Relaxed structures from a DFT study of these cases:
- an O vacancy with added H and F near the interface of amorphous Al2O3 on bixbyite In2O3(001)
- an O vacancy near the interface of amorphous Al2O3 on bixbyite In2O3(001)

They can include metastable forms and reference structures, such as a clean host or a free molecule. Learned potentials proposed many of the starting structures, and made any amorphous part.

A periodic cell (Al44FHIn48O137), relaxed in r2SCAN:
231
Lattice="10.1571 0 0 0 10.1571 0 0 0 26.5713" pbc="T T T"
O 6.507 4.071 0.075
O 1.955 4.51 0.26
O 3.883 9.475 0.323
In 2.676 7.776 0.952
In 7.874 2.708 1.103
In 0.086 4.966 1.087
In 7.608 7.763 1.145
In 0.211 9.837 1.059
In 5.29 0.575 1.238
In 2.706 2.79 1.237
In 5.354 5.444 1.262
O 9.313 1.253 2.061
O 1.208 6.449 2.118
O 6.311 9.104 2.116
O 4.212 4.031 2.205
O 4.012 6.797 2.321
O 9.082 8.669 2.45
O 1.727 9.177 2.386
O 3.668 1.34 2.524
O 8.738 4.14 2.46
O 6.803 6.343 2.51
O 6.51 1.752 2.595
O 1.369 3.649 2.666
In 7.83 0.131 3.309
In 2.667 5.252 3.306
In 0.489 7.768 3.638
In 9.983 2.674 3.667
In 5.526 7.763 3.662
In 4.928 2.68 3.75
In 2.675 0.156 3.976
In 7.8 5.226 4.049
O 4.01 8.73 4.736
O 8.754 1.268 4.847
O 1.361 1.703 4.803
O 6.456 3.678 4.806
O 9.116 6.809 4.773
O 6.801 9.194 4.833
O 3.669 4.142 4.885
O 1.74 6.36 4.86
O 9.221 4.028 5.235
O 6.329 6.44 5.218
O 1.262 9.11 5.186
O 4.115 1.337 5.255
In 0.17 0.494 6.202
In 2.698 2.704 6.201
In 7.791 2.692 6.209
In 5.233 4.898 6.222
In 0.175 5.58 6.194
In 2.688 7.779 6.194
In 7.771 7.779 6.184
In 5.244 9.968 6.188
O 6.353 1.357 7.175
O 1.28 4.046 7.185
O 4.116 6.439 7.18
O 9.203 9.117 7.157
O 6.809 4.116 7.536
O 8.755 6.357 7.521
O 3.667 9.204 7.527
O 1.737 1.278 7.557
O 9.127 1.726 7.623
O 1.365 6.814 7.625
O 6.437 8.747 7.605
O 4.035 3.654 7.658
In 7.774 0.161 8.379
In 2.699 5.24 8.403
In 0.517 2.699 8.729
In 5.582 2.684 8.745
In 4.89 7.79 8.716
In 9.982 7.785 8.714
In 7.799 5.232 9.043
In 2.716 0.171 9.074
O 6.439 6.808 9.812
O 4.049 1.725 9.95
O 9.141 3.667 9.851
O 1.36 8.76 9.866
O 8.748 9.216 9.925
O 6.814 1.247 9.961
O 1.741 4.133 9.973
O 3.652 6.372 9.957
O 1.287 1.37 10.333
O 6.389 4.034 10.279
O 9.226 6.438 10.298
O 4.13 9.136 10.316
In 7.807 2.707 11.236
In 5.252 5.565 11.191
In 7.773 7.769 11.21
In 0.164 9.992 11.244
In 5.228 0.504 11.313
In 2.694 2.692 11.307
In 0.171 4.894 11.257
In 2.696 7.817 11.264
O 4.16 4.035 12.179
O 9.26 1.395 12.348
O 1.249 6.436 12.343
O 6.316 9.096 12.303
O 8.777 4.115 12.625
O 6.843 6.301 12.551
O 9.12 8.758 12.629
O 6.467 1.79 12.676
O 4.026 6.886 12.698
O 1.706 9.195 12.672
O 1.399 3.656 12.761
O 3.65 1.297 12.919
In 7.799 0.149 13.303
In 2.739 5.278 13.374
In 4.935 2.776 13.804
In 5.629 7.587 13.772
In 0.428 7.743 13.798
In 10.001 2.781 13.873
In 7.893 5.274 14.128
In 2.415 0.209 14.241
O 3.85 4.309 14.839
O 8.877 7.01 14.839
O 6.959 8.915 14.932
O 0.96 1.483 15.14
O 6.625 3.474 15.117
O 8.604 1.011 15.21
O 6.158 6.126 15.241
H 6.475 9.725 15.249
O 5.806 1.017 15.298
O 2.129 6.342 15.262
F 4.114 9.06 15.261
O 9.262 4.128 15.365
O 1.091 8.973 15.451
Al 7.219 1.935 15.803
Al 8.028 7.987 16.026
Al 10.078 0.172 16.121
Al 5.974 4.707 16.244
Al 4.614 0.254 16.304
O 3.224 1.234 16.284
Al 3.019 4.95 16.293
O 1.543 3.914 16.406
Al 10.138 4.771 16.737
Al 1.628 7.285 16.712
Al 1.791 2.15 16.768
O 9.107 9.039 16.967
O 4.584 4.093 17.152
O 0.042 6.506 17.193
O 7.411 4.854 17.395
O 7.015 7.584 17.388
O 0.552 1.084 17.567
O 7.261 2.018 17.569
O 2.792 6.113 17.667
O 5.486 9.866 17.669
O 1.426 8.491 18.053
O 9.709 3.928 18.326
Al 7.945 3.445 18.421
Al 7.55 6.287 18.43
Al 9.832 8.134 18.421
O 2.377 2.803 18.475
Al 4.108 3.207 18.59
Al 5.808 8.255 18.646
Al 6.473 0.796 18.771
O 4.089 7.974 19.01
Al 0.713 0.712 19.307
O 4.948 1.798 19.369
Al 1.033 3.608 19.386
Al 3.271 6.195 19.437
O 6.169 6.578 19.422
Al 2.557 8.714 19.399
O 8.865 6.936 19.469
O 6.796 9.381 19.625
O 9.71 9.532 19.645
O 6.881 3.899 19.723
O 4.231 4.559 19.69
O 2.418 0.277 19.765
O 7.671 1.434 20.05
O 0.259 2.201 20.194
O 1.816 4.913 20.247
O 2.046 7.332 20.335
Al 5.907 5.312 20.624
Al 8.204 9.828 20.699
Al 3.905 1.015 20.789
Al 6.476 2.571 20.942
O 4.257 6.261 21.237
Al 8.543 6.777 21.287
O 3.08 2.486 21.513
Al 3.686 4.24 21.462
Al 9.259 2.271 21.613
O 5.517 1.224 21.733
O 7.285 5.666 21.736
Al 1.627 6.169 21.682
O 5.433 3.939 21.804
O 7.875 8.365 21.817
O 3.709 9.495 21.762
O 9.146 0.539 22.035
O 10.021 6.11 22.029
O 7.75 2.957 22.11
Al 3.97 7.721 22.217
O 0.139 3.395 22.528
O 2.471 4.682 22.69
Al 1.816 2.856 22.831
O 1.474 0.971 22.921
O 2.38 7.361 22.881
Al 6.924 4.236 23.108
Al 2.912 10.15 23.203
Al 10.154 0.072 23.413
Al 9.931 4.952 23.438
Al 6.928 8.291 23.371
Al 5.719 1.184 23.486
O 5.202 7.758 23.496
O 0.089 8.566 23.945
O 6.897 10.027 23.979
O 4.093 0.921 24.107
O 6.148 2.737 24.151
O 8.405 4.659 24.186
O 6.106 5.409 24.155
O 7.936 7.356 24.439
O 1.669 3.143 24.6
O 0.847 5.865 24.566
Al 1.738 7.714 24.566
O 2.47 9.366 24.66
O 9.494 1.066 24.779
Al 4.818 6.363 24.9
Al 2.325 4.874 25.159
O 4.103 4.588 25.285
Al 7.458 5.774 25.298
Al 7.926 0.365 25.376
O 3.124 6.814 25.446
Al 9.429 7.768 25.397
Al 0.475 2.258 25.583
Al 5.268 3.282 25.575
Al 3.226 0.486 25.751
O 6.006 6.744 26.282
O 0.868 8.068 26.308
O 8.601 9.155 26.294
O 4.224 2.018 26.416
O 1.598 1.176 26.522
O 6.933 1.204 26.49
O 9.589 3.246 26.537
O 8.783 6.342 26.544

A periodic cell (Al44FHIn48O137, charge +2), relaxed in r2SCAN:
231
Lattice="10.1571 0 0 0 10.1571 0 0 0 26.5713" pbc="T T T"
O 6.499 4.058 0.095
O 1.964 4.529 0.277
O 3.878 9.484 0.327
In 2.679 7.783 0.943
In 7.875 2.711 1.1
In 0.081 4.978 1.069
In 7.6 7.769 1.134
In 0.212 9.843 1.052
In 5.29 0.58 1.231
In 2.705 2.792 1.228
In 5.347 5.444 1.247
O 9.314 1.254 2.075
O 1.202 6.449 2.126
O 6.307 9.108 2.125
O 4.208 4.038 2.217
O 4.008 6.801 2.327
O 1.722 9.179 2.4
O 3.668 1.343 2.534
O 8.745 4.143 2.467
O 6.796 6.346 2.513
O 9.076 8.67 2.455
O 6.51 1.751 2.607
O 1.379 3.638 2.679
In 7.828 0.131 3.301
In 2.662 5.251 3.293
In 0.485 7.771 3.63
In 4.925 2.681 3.743
In 9.982 2.674 3.658
In 5.523 7.762 3.651
In 2.672 0.156 3.971
In 7.797 5.227 4.038
O 1.355 1.702 4.821
O 6.452 3.677 4.814
O 9.118 6.809 4.786
O 4.015 8.727 4.752
O 6.803 9.194 4.844
O 8.752 1.264 4.856
O 3.664 4.144 4.897
O 1.742 6.357 4.867
O 9.215 4.028 5.245
O 6.328 6.44 5.227
O 1.263 9.107 5.201
O 4.111 1.336 5.268
In 0.166 0.493 6.195
In 2.695 2.703 6.195
In 7.79 2.689 6.198
In 5.231 4.894 6.212
In 0.174 5.58 6.184
In 2.687 7.775 6.188
In 7.768 7.777 6.178
In 5.243 9.962 6.18
O 6.353 1.35 7.174
O 1.276 4.045 7.191
O 4.114 6.432 7.189
O 9.203 9.115 7.167
O 6.808 4.11 7.541
O 8.753 6.359 7.535
O 3.663 9.197 7.545
O 1.735 1.276 7.576
O 9.125 1.722 7.633
O 1.362 6.814 7.634
O 6.433 8.743 7.615
O 4.032 3.65 7.67
In 7.775 0.153 8.368
In 2.693 5.236 8.393
In 0.517 2.694 8.726
In 5.583 2.676 8.731
In 4.885 7.785 8.713
In 9.979 7.783 8.713
In 7.796 5.227 9.04
In 2.704 0.161 9.082
O 6.433 6.808 9.821
O 6.81 1.237 9.942
O 9.14 3.658 9.852
O 1.35 8.753 9.884
O 8.747 9.209 9.932
O 4.044 1.717 9.951
O 1.741 4.125 9.97
O 3.64 6.373 9.953
O 6.39 4.026 10.269
O 9.228 6.429 10.303
O 4.126 9.134 10.33
O 1.277 1.359 10.353
In 7.804 2.69 11.227
In 5.239 5.546 11.172
In 7.784 7.764 11.213
In 5.23 0.504 11.301
In 2.692 2.681 11.309
In 0.169 4.881 11.255
In 2.694 7.815 11.273
In 0.151 9.983 11.273
O 4.153 4.022 12.168
O 1.245 6.433 12.347
O 6.315 9.085 12.302
O 9.216 1.367 12.354
O 6.859 6.262 12.518
O 6.44 1.786 12.622
O 8.782 4.097 12.61
O 1.384 3.652 12.732
O 4.036 6.853 12.671
O 9.1 8.766 12.652
O 1.723 9.191 12.675
O 3.628 1.285 12.918
In 7.734 0.138 13.375
In 2.727 5.268 13.374
In 5.663 7.533 13.725
In 4.921 2.756 13.822
In 0.437 7.753 13.813
In 10.002 2.756 13.856
In 7.89 5.244 14.121
In 2.457 0.187 14.289
O 3.778 4.243 14.817
O 8.867 6.994 14.789
O 6.638 3.577 15.048
O 6.832 8.903 15.004
F 4.202 9.014 15.008
O 0.999 1.514 15.12
O 8.614 1.05 15.175
O 5.806 1.216 15.174
O 6.139 6.146 15.241
O 2.154 6.366 15.26
O 9.236 4.067 15.357
O 1.076 9.039 15.393
Al 7.253 2.049 15.746
Al 5.545 9.817 15.815
Al 8.003 7.963 15.984
Al 10.072 0.183 16.099
O 3.19 1.188 16.3
Al 6.008 4.74 16.271
Al 3.02 4.924 16.289
O 1.513 3.929 16.382
Al 10.088 4.734 16.742
Al 1.746 2.179 16.77
Al 1.626 7.19 16.772
O 9.094 9.033 16.902
H 3.666 0.763 17.028
O 4.592 4.111 17.124
O 0.01 6.471 17.154
O 7.447 4.836 17.394
O 7.04 7.554 17.384
O 7.236 2.043 17.505
O 5.541 9.824 17.521
O 0.524 1.094 17.551
O 2.781 6.066 17.682
O 1.399 8.461 18.026
O 9.706 3.899 18.333
O 2.374 2.821 18.443
Al 7.571 6.264 18.444
Al 9.795 8.16 18.396
Al 7.946 3.393 18.459
Al 4.114 3.219 18.572
Al 5.816 8.236 18.637
Al 6.432 0.811 18.693
O 4.086 7.983 18.955
Al 0.694 0.723 19.3
O 4.902 1.754 19.285
Al 1.04 3.616 19.395
O 6.176 6.58 19.412
Al 2.55 8.709 19.365
Al 3.278 6.188 19.452
O 8.878 6.948 19.462
O 6.744 9.42 19.596
O 9.672 9.555 19.603
O 2.402 0.273 19.723
O 6.858 3.921 19.71
O 4.233 4.551 19.688
O 7.653 1.481 19.955
O 0.271 2.209 20.201
O 1.822 4.921 20.249
O 2.061 7.339 20.326
Al 5.91 5.332 20.634
Al 8.173 9.86 20.667
Al 3.908 1.011 20.764
Al 6.502 2.591 20.934
O 4.269 6.28 21.215
Al 8.555 6.799 21.288
O 3.087 2.48 21.5
Al 3.7 4.226 21.461
Al 9.301 2.294 21.64
O 5.533 1.243 21.697
O 7.298 5.682 21.731
Al 1.637 6.178 21.681
O 3.709 9.513 21.744
O 5.447 3.95 21.806
O 7.862 8.389 21.788
O 9.134 0.555 22.006
O 10.031 6.129 22.03
O 7.775 2.973 22.091
Al 3.975 7.737 22.207
O 0.165 3.42 22.544
O 2.497 4.684 22.69
Al 1.839 2.867 22.843
O 1.463 0.984 22.914
O 2.39 7.367 22.875
Al 6.936 4.246 23.107
Al 2.908 0.01 23.189
Al 10.141 0.08 23.395
Al 9.942 4.976 23.441
Al 6.928 8.309 23.355
Al 5.717 1.2 23.462
O 5.205 7.766 23.488
O 0.097 8.579 23.941
O 6.893 10.043 23.965
O 4.09 0.946 24.087
O 6.16 2.745 24.143
O 8.415 4.674 24.184
O 6.113 5.418 24.156
O 7.942 7.38 24.428
O 1.687 3.148 24.615
O 0.862 5.877 24.57
Al 1.749 7.724 24.558
O 2.482 9.375 24.649
O 9.488 1.077 24.764
Al 4.825 6.378 24.896
Al 2.336 4.883 25.17
O 4.116 4.603 25.308
Al 7.47 5.802 25.279
Al 7.92 0.376 25.367
Al 9.435 7.79 25.392
O 3.133 6.828 25.452
Al 0.475 2.26 25.575
Al 5.276 3.283 25.571
Al 3.229 0.492 25.741
O 6.019 6.754 26.285
O 0.873 8.087 26.313
O 8.603 9.17 26.296
O 4.224 2.019 26.416
O 1.593 1.177 26.526
O 6.934 1.205 26.498
O 9.595 3.245 26.544
O 8.789 6.357 26.538

A periodic cell (Al44FHIn48O137, charge +2), relaxed in r2SCAN:
231
Lattice="10.1571 0 0 0 10.1571 0 0 0 26.5713" pbc="T T T"
O 6.496 4.058 0.111
O 1.962 4.532 0.291
O 3.875 9.486 0.343
In 2.675 7.785 0.954
In 7.872 2.712 1.113
In 0.077 4.979 1.082
In 7.595 7.77 1.145
In 0.207 9.845 1.064
In 5.287 0.583 1.244
In 2.7 2.794 1.24
In 5.341 5.445 1.259
O 9.309 1.255 2.09
O 1.196 6.451 2.14
O 6.303 9.11 2.138
O 4.202 4.041 2.23
O 4.002 6.803 2.34
O 1.715 9.181 2.412
O 3.662 1.346 2.547
O 8.739 4.144 2.481
O 6.788 6.349 2.526
O 9.069 8.673 2.468
O 6.504 1.754 2.621
O 1.373 3.64 2.691
In 7.822 0.133 3.313
In 2.654 5.254 3.304
In 0.477 7.774 3.641
In 9.974 2.678 3.67
In 5.515 7.766 3.661
In 4.917 2.684 3.755
In 2.663 0.161 3.982
In 7.789 5.23 4.05
O 1.346 1.705 4.832
O 6.442 3.682 4.829
O 9.108 6.814 4.798
O 4.007 8.732 4.763
O 8.742 1.269 4.87
O 3.655 4.148 4.909
O 1.733 6.36 4.879
O 6.794 9.199 4.856
O 6.318 6.444 5.24
O 1.253 9.112 5.212
O 4.102 1.341 5.281
O 9.205 4.032 5.259
In 0.155 0.498 6.206
In 2.685 2.709 6.205
In 7.779 2.693 6.21
In 5.22 4.9 6.223
In 0.163 5.586 6.194
In 2.676 7.78 6.197
In 7.758 7.782 6.189
In 5.233 9.968 6.19
O 6.34 1.356 7.191
O 1.265 4.051 7.201
O 4.104 6.439 7.199
O 9.19 9.122 7.178
O 8.741 6.364 7.546
O 1.721 1.284 7.585
O 9.11 1.726 7.646
O 6.795 4.114 7.555
O 1.35 6.82 7.643
O 6.422 8.75 7.627
O 3.651 9.204 7.553
O 4.019 3.658 7.682
In 7.761 0.16 8.382
In 2.681 5.245 8.401
In 0.501 2.703 8.733
In 5.569 2.683 8.745
In 4.871 7.794 8.721
In 9.966 7.789 8.72
In 2.692 0.17 9.088
In 7.784 5.231 9.051
O 6.42 6.814 9.827
O 9.125 3.663 9.865
O 1.337 8.762 9.889
O 8.732 9.216 9.942
O 6.794 1.243 9.966
O 4.03 1.724 9.957
O 1.723 4.139 9.978
O 3.624 6.386 9.962
O 6.375 4.031 10.289
O 9.213 6.437 10.312
O 4.112 9.141 10.338
O 1.261 1.369 10.356
In 7.788 2.694 11.243
In 5.225 5.565 11.178
In 7.769 7.769 11.221
In 5.21 0.508 11.316
In 2.672 2.693 11.308
In 0.152 4.893 11.265
In 2.677 7.827 11.282
In 0.139 9.993 11.276
O 4.13 4.044 12.162
O 6.301 9.088 12.312
O 9.202 1.376 12.363
O 1.224 6.45 12.361
O 6.838 6.277 12.533
O 8.754 4.114 12.616
O 6.432 1.776 12.666
O 1.366 3.663 12.742
O 4.018 6.865 12.681
O 9.092 8.768 12.653
O 1.708 9.213 12.676
O 3.617 1.31 12.896
In 7.736 0.125 13.377
In 2.704 5.285 13.385
In 5.638 7.543 13.745
In 4.913 2.796 13.785
In 0.426 7.771 13.834
In 9.969 2.782 13.862
In 7.875 5.269 14.136
In 2.419 0.238 14.278
O 3.775 4.261 14.817
O 8.834 7.034 14.8
O 6.779 8.927 15.028
F 4.152 9.012 15.029
O 0.909 1.518 15.131
O 6.628 3.565 15.055
O 8.534 1.035 15.192
O 5.659 1.254 15.295
O 9.236 4.117 15.349
O 6.115 6.137 15.252
O 2.144 6.375 15.272
O 1.054 9.072 15.39
Al 7.183 2.028 15.774
Al 5.475 9.801 15.869
Al 7.974 7.995 16.003
Al 10.042 0.195 16.109
O 3.172 1.297 16.154
H 4.083 1.623 16.163
Al 6 4.729 16.284
Al 3.014 4.919 16.297
O 1.5 3.941 16.384
Al 1.731 2.195 16.766
Al 10.079 4.746 16.751
Al 1.633 7.182 16.795
O 9.08 9.043 16.923
O 4.584 4.057 17.122
O 0.011 6.478 17.169
O 7.437 4.825 17.406
O 7.039 7.539 17.401
O 7.223 2.039 17.529
O 0.544 1.083 17.557
O 5.588 9.794 17.564
O 2.796 6.058 17.689
O 1.403 8.46 18.033
O 9.703 3.897 18.336
O 2.368 2.821 18.443
Al 9.797 8.159 18.406
Al 7.943 3.384 18.475
Al 7.574 6.252 18.459
Al 4.107 3.204 18.599
Al 6.436 0.797 18.724
Al 5.828 8.232 18.666
O 4.094 7.97 18.971
Al 0.705 0.719 19.312
O 4.914 1.756 19.32
Al 1.039 3.615 19.402
O 6.185 6.575 19.435
Al 2.561 8.711 19.368
Al 3.289 6.191 19.464
O 8.881 6.942 19.474
O 6.748 9.412 19.645
O 9.679 9.553 19.615
O 6.867 3.922 19.731
O 4.237 4.55 19.696
O 2.405 0.268 19.752
O 7.662 1.48 19.973
O 0.271 2.208 20.206
O 1.822 4.92 20.255
O 2.068 7.34 20.332
Al 5.917 5.327 20.654
Al 8.185 9.852 20.689
Al 3.911 1.005 20.783
Al 6.499 2.585 20.948
O 4.271 6.274 21.23
Al 8.559 6.793 21.301
O 3.088 2.48 21.512
Al 3.701 4.227 21.474
Al 9.298 2.291 21.646
O 5.535 1.239 21.719
Al 1.639 6.178 21.686
O 5.447 3.947 21.821
O 7.302 5.679 21.753
O 7.878 8.383 21.812
O 3.717 9.51 21.766
O 9.141 0.553 22.022
O 10.035 6.125 22.041
O 7.774 2.966 22.108
Al 3.977 7.733 22.22
O 0.164 3.416 22.551
O 2.494 4.683 22.699
O 1.468 0.984 22.932
Al 1.838 2.866 22.854
O 2.39 7.365 22.885
Al 6.94 4.24 23.124
Al 2.911 0.008 23.206
Al 10.145 0.08 23.411
Al 6.932 8.304 23.37
Al 5.719 1.195 23.481
Al 9.945 4.972 23.452
O 5.209 7.759 23.502
O 0.098 8.578 23.956
O 6.894 10.038 23.982
O 4.091 0.944 24.107
O 6.162 2.741 24.162
O 8.42 4.669 24.199
O 6.115 5.411 24.174
O 7.943 7.375 24.446
O 1.681 3.154 24.626
O 0.86 5.88 24.584
Al 1.748 7.723 24.568
O 2.482 9.373 24.664
O 9.487 1.076 24.78
Al 4.827 6.376 24.907
Al 2.334 4.886 25.184
O 4.113 4.602 25.32
Al 7.473 5.796 25.295
Al 7.92 0.374 25.381
Al 9.436 7.787 25.406
O 3.132 6.827 25.464
Al 0.472 2.262 25.587
Al 5.274 3.284 25.584
Al 3.226 0.492 25.755
O 6.017 6.754 26.299
O 0.872 8.087 26.328
O 8.602 9.167 26.31
O 4.222 2.021 26.431
O 1.591 1.179 26.539
O 6.934 1.201 26.514
O 9.594 3.244 26.56
O 8.787 6.355 26.555

A periodic cell (Al44FHIn48O137, charge +2), relaxed in r2SCAN:
231
Lattice="10.1571 0 0 0 10.1571 0 0 0 26.5713" pbc="T T T"
O 9.625 3.243 0.002
O 8.828 6.348 0.026
O 6.514 4.066 0.095
O 1.991 4.515 0.306
O 3.895 9.503 0.333
In 2.709 7.798 0.955
In 7.893 2.712 1.11
In 0.105 4.968 1.113
In 7.62 7.779 1.149
In 0.233 9.857 1.058
In 5.312 0.593 1.232
In 2.723 2.78 1.246
In 5.38 5.448 1.288
O 9.333 1.259 2.084
O 1.23 6.457 2.134
O 6.322 9.117 2.13
O 4.224 4.041 2.223
O 4.028 6.809 2.345
O 1.74 9.191 2.4
O 3.685 1.344 2.539
O 8.751 4.141 2.483
O 6.821 6.36 2.535
O 9.095 8.681 2.465
O 6.525 1.758 2.612
O 1.389 3.645 2.691
In 7.842 0.137 3.308
In 2.679 5.259 3.304
In 0.498 7.776 3.635
In 9.992 2.679 3.672
In 5.537 7.777 3.663
In 4.939 2.684 3.752
In 2.682 0.163 3.98
In 7.811 5.235 4.056
O 1.365 1.705 4.825
O 6.461 3.689 4.814
O 9.128 6.82 4.792
O 4.021 8.738 4.755
O 6.813 9.204 4.847
O 8.761 1.271 4.86
O 3.674 4.148 4.896
O 1.748 6.363 4.873
O 6.337 6.451 5.235
O 1.267 9.114 5.201
O 4.116 1.344 5.27
O 9.226 4.036 5.254
In 0.171 0.497 6.2
In 2.701 2.711 6.199
In 7.797 2.698 6.201
In 5.236 4.906 6.212
In 0.179 5.591 6.194
In 2.688 7.783 6.192
In 7.775 7.787 6.185
In 5.247 9.972 6.184
O 6.36 1.362 7.157
O 1.28 4.049 7.188
O 4.114 6.442 7.179
O 9.209 9.122 7.177
O 6.813 4.122 7.533
O 8.755 6.37 7.537
O 3.658 9.207 7.539
O 1.735 1.281 7.577
O 9.131 1.728 7.63
O 1.359 6.824 7.641
O 6.434 8.756 7.613
O 4.038 3.664 7.659
In 7.781 0.161 8.366
In 2.696 5.242 8.387
In 0.522 2.691 8.727
In 5.588 2.689 8.718
In 4.877 7.798 8.709
In 9.972 7.789 8.73
In 7.78 5.252 9.037
In 2.686 0.157 9.081
O 9.141 3.665 9.84
O 6.423 6.83 9.808
O 6.813 1.256 9.907
O 4.035 1.719 9.9
O 3.63 6.385 9.934
O 1.339 8.758 9.894
O 1.747 4.113 9.954
O 8.745 9.228 9.953
O 6.392 4.055 10.258
O 9.194 6.439 10.308
O 4.109 9.143 10.321
O 1.254 1.352 10.375
In 7.805 2.701 11.196
In 0.176 4.89 11.216
In 5.222 5.569 11.168
In 7.749 7.794 11.22
In 5.212 0.528 11.275
In 2.714 2.668 11.292
In 2.689 7.822 11.273
In 0.149 9.961 11.317
O 4.16 4.016 12.146
O 1.246 6.421 12.271
O 6.296 9.127 12.273
O 9.198 1.352 12.42
O 6.418 1.838 12.524
O 6.767 6.345 12.519
O 8.831 4.082 12.607
O 4.036 6.856 12.643
O 1.405 3.649 12.704
O 9.078 8.738 12.691
O 1.683 9.153 12.713
O 3.617 1.278 12.868
In 2.749 5.269 13.306
In 7.68 0.17 13.357
In 4.908 2.698 13.843
In 10.115 2.713 13.815
In 0.406 7.655 13.802
In 5.56 7.688 13.786
In 7.766 5.221 13.962
In 2.545 0.08 14.303
O 3.751 4.24 14.792
O 8.945 6.689 14.82
F 4.158 8.96 14.764
O 6.497 3.777 14.933
O 6.156 1.311 15.026
O 7.035 8.796 14.951
O 0.902 1.303 15.082
O 2.011 6.284 15.136
O 6.271 6.345 15.323
O 8.992 3.596 15.426
O 8.48 0.8 15.507
O 1.098 8.819 15.497
Al 7.525 2.452 15.669
Al 6.79 0.014 15.988
Al 7.858 7.551 15.998
O 3.215 1.288 16.081
O 1.347 3.845 16.237
Al 2.861 4.883 16.174
Al 10.043 10.119 16.161
Al 5.962 4.866 16.273
H 3.907 0.877 16.618
Al 1.509 7.241 16.623
Al 1.687 2.086 16.687
Al 9.871 4.637 16.692
O 9.029 8.78 16.888
O 4.556 4.19 17.143
O 10.145 6.353 17.15
O 7.49 4.934 17.273
O 7.11 2.29 17.386
O 0.578 0.92 17.544
O 2.703 6.081 17.511
O 6.017 9.996 17.48
O 6.994 7.479 17.556
O 1.355 8.305 18.12
O 9.599 3.755 18.24
O 2.303 2.814 18.331
Al 9.736 7.95 18.387
Al 7.832 3.483 18.517
Al 4.031 3.259 18.558
Al 6.503 1.047 18.684
Al 7.346 6.148 18.695
Al 5.955 8.469 18.706
O 4.243 8.565 18.753
Al 2.717 5.819 19.232
Al 0.704 0.576 19.302
O 4.896 1.86 19.31
Al 0.879 3.491 19.267
Al 2.667 8.673 19.297
O 8.847 6.84 19.539
O 6.943 4.57 19.61
O 9.678 9.418 19.624
O 7.604 2.07 19.742
O 3.918 4.577 19.723
O 6.875 9.728 19.724
O 2.375 0.209 19.807
O 6.17 6.965 19.779
O 1.356 4.982 19.993
O 0.257 2.09 20.157
O 2.406 7.209 20.315
Al 3.926 0.971 20.756
Al 8.295 9.611 20.763
Al 5.982 5.588 20.883
Al 6.467 2.602 21.018
Al 8.619 6.712 21.345
Al 3.82 4.273 21.54
Al 9.289 2.278 21.569
O 3.163 2.471 21.551
O 4.443 6.115 21.648
O 5.579 1.214 21.703
O 5.539 3.935 21.719
Al 1.657 6.195 21.689
O 3.77 9.492 21.793
O 7.923 8.286 21.881
O 9.105 0.537 21.968
O 7.391 5.668 21.96
O 7.792 2.954 22.108
O 10.092 6.137 22.102
Al 4.014 7.706 22.257
O 0.142 3.388 22.48
O 2.382 4.683 22.472
Al 1.822 2.859 22.766
O 1.464 0.977 22.904
O 2.382 7.398 22.871
Al 2.924 0.013 23.19
Al 7.048 4.216 23.189
Al 10.139 0.093 23.393
Al 6.959 8.263 23.434
Al 5.741 1.161 23.474
Al 10.022 4.927 23.474
O 5.233 7.776 23.588
O 0.096 8.6 23.959
O 6.932 10.02 23.984
O 4.109 0.947 24.098
O 6.189 2.721 24.139
O 6.172 5.354 24.237
O 8.507 4.626 24.265
O 1.637 3.232 24.546
O 7.971 7.342 24.504
O 0.904 5.9 24.595
Al 1.769 7.738 24.569
O 2.498 9.384 24.655
O 9.494 1.102 24.75
Al 4.867 6.37 24.9
O 4.097 4.587 25.199
Al 2.343 4.924 25.229
Al 7.949 0.379 25.381
Al 7.521 5.754 25.356
Al 9.466 7.785 25.421
Al 5.287 3.307 25.545
O 3.16 6.825 25.476
Al 0.489 2.292 25.555
Al 3.252 0.503 25.738
O 6.036 6.742 26.321
O 0.902 8.098 26.323
O 8.636 9.178 26.313
O 4.248 2.043 26.415
O 1.619 1.21 26.496
O 6.961 1.206 26.507
